Relaxed surfaces of Ni3Sn4 (C2/m)

Miller indices refer to the conventional cell with roughly a = 12.2 Å, b = 4.1 Å, c = 5.2 Å, beta = 105.0°. A slab's termination, or an adsorbate's site, needn't be the most stable one. Unless it was free, the lattice is the bulk crystal's, which may come from another functional.

A (001) slab (6 Ni and 8 Sn atoms), relaxed in RPBE:
14
Lattice="4.1382 0 0 2.0691 6.2068 0 0 0 22.8769" pbc="T T F"
Sn 2.069 1.943 7.253
Ni 4.138 3.567 7.414
Sn 2.069 5.2 7.808
Ni 4.138 1.375 8.831
Sn 4.138 3.771 9.922
Sn 2.069 0.912 10.407
Ni 2.069 5.401 10.572
Ni 4.138 4.946 12.305
Sn 2.069 3.229 12.47
Sn 4.138 0.369 12.955
Ni 4.138 2.765 14.046
Sn 4.138 5.147 15.069
Ni 4.138 0.574 15.463
Sn 2.069 2.197 15.624

A (001) slab with O added as an adsorbate (12 Ni, 1 O and 16 Sn atoms), relaxed in RPBE with the first 16 atoms held:
29
Lattice="2.0691 6.2068 0 -8.2763 0 0 0 0 22.8769" pbc="T T F"
Sn -6.207 1.943 6.003
Sn -2.069 1.943 6.003
Ni -4.138 3.567 6.164
Ni 0 3.567 6.164
Sn -6.207 5.2 6.558
Sn -2.069 5.2 6.558
Ni -4.138 1.375 7.581
Ni 0 1.375 7.581
Sn -4.138 3.771 8.672
Sn 0 3.771 8.672
Sn -6.207 0.912 9.157
Sn -2.069 0.912 9.157
Ni -6.207 5.401 9.322
Ni -2.069 5.401 9.322
Ni -4.138 4.946 11.055
Ni 0 4.946 11.055
Sn -6.227 3.21 11.24
Sn -2.016 3.221 11.179
Sn -4.143 0.442 11.622
Sn 0.021 0.333 11.741
Ni -4.065 2.788 12.715
Ni -0.017 2.682 12.909
Sn -3.897 5.075 13.848
Sn -0.274 5.114 13.767
Ni -4.251 0.718 14.176
Ni -0.159 0.288 14.266
Sn -2.077 2.118 14.403
Sn -6.165 2.573 14.438
O -5.731 4.823 14.914

A (001) slab with O added as an adsorbate (12 Ni, 1 O and 16 Sn atoms), relaxed in RPBE with the first 16 atoms held:
29
Lattice="2.0691 6.2068 0 -8.2763 0 0 0 0 22.8769" pbc="T T F"
Sn -6.207 1.943 6.003
Sn -2.069 1.943 6.003
Ni -4.138 3.567 6.164
Ni 0 3.567 6.164
Sn -6.207 5.2 6.558
Sn -2.069 5.2 6.558
Ni -4.138 1.375 7.581
Ni 0 1.375 7.581
Sn -4.138 3.771 8.672
Sn 0 3.771 8.672
Sn -6.207 0.912 9.157
Sn -2.069 0.912 9.157
Ni -6.207 5.401 9.322
Ni -2.069 5.401 9.322
Ni -4.138 4.946 11.055
Ni 0 4.946 11.055
Sn -6.199 3.215 11.201
Sn -2.082 3.236 11.218
Sn -0.001 0.44 11.65
Sn -4.151 0.337 11.716
Ni -4.149 2.694 12.808
Ni 0.007 2.799 12.789
Sn 0.169 5.141 13.778
Sn -4.361 5.025 13.894
Ni 0.018 0.638 14.193
Ni -4.015 0.5 14.253
Sn -6.178 2.139 14.395
Sn -2.058 2.345 14.38
O -2.52 5.061 14.909

A (001) slab (12 Ni and 16 Sn atoms), relaxed in RPBE with the first 16 atoms held:
28
Lattice="2.0691 6.2068 0 -8.2763 0 0 0 0 22.8769" pbc="T T F"
Sn -6.207 1.943 6.003
Sn -2.069 1.943 6.003
Ni -4.138 3.567 6.164
Ni 0 3.567 6.164
Sn -6.207 5.2 6.558
Sn -2.069 5.2 6.558
Ni -4.138 1.375 7.581
Ni 0 1.375 7.581
Sn -4.138 3.771 8.672
Sn 0 3.771 8.672
Sn -6.207 0.912 9.157
Sn -2.069 0.912 9.157
Ni -6.207 5.401 9.322
Ni -2.069 5.401 9.322
Ni -4.138 4.946 11.055
Ni 0 4.946 11.055
Sn -6.205 3.228 11.216
Sn -2.067 3.228 11.215
Sn -4.138 0.37 11.702
Sn 0 0.371 11.701
Ni -4.135 2.765 12.793
Ni 0.004 2.765 12.792
Sn -4.136 5.148 13.816
Sn 0.004 5.146 13.816
Ni -4.132 0.576 14.208
Ni 0.004 0.578 14.208
Sn -6.202 2.208 14.372
Sn -2.065 2.209 14.369
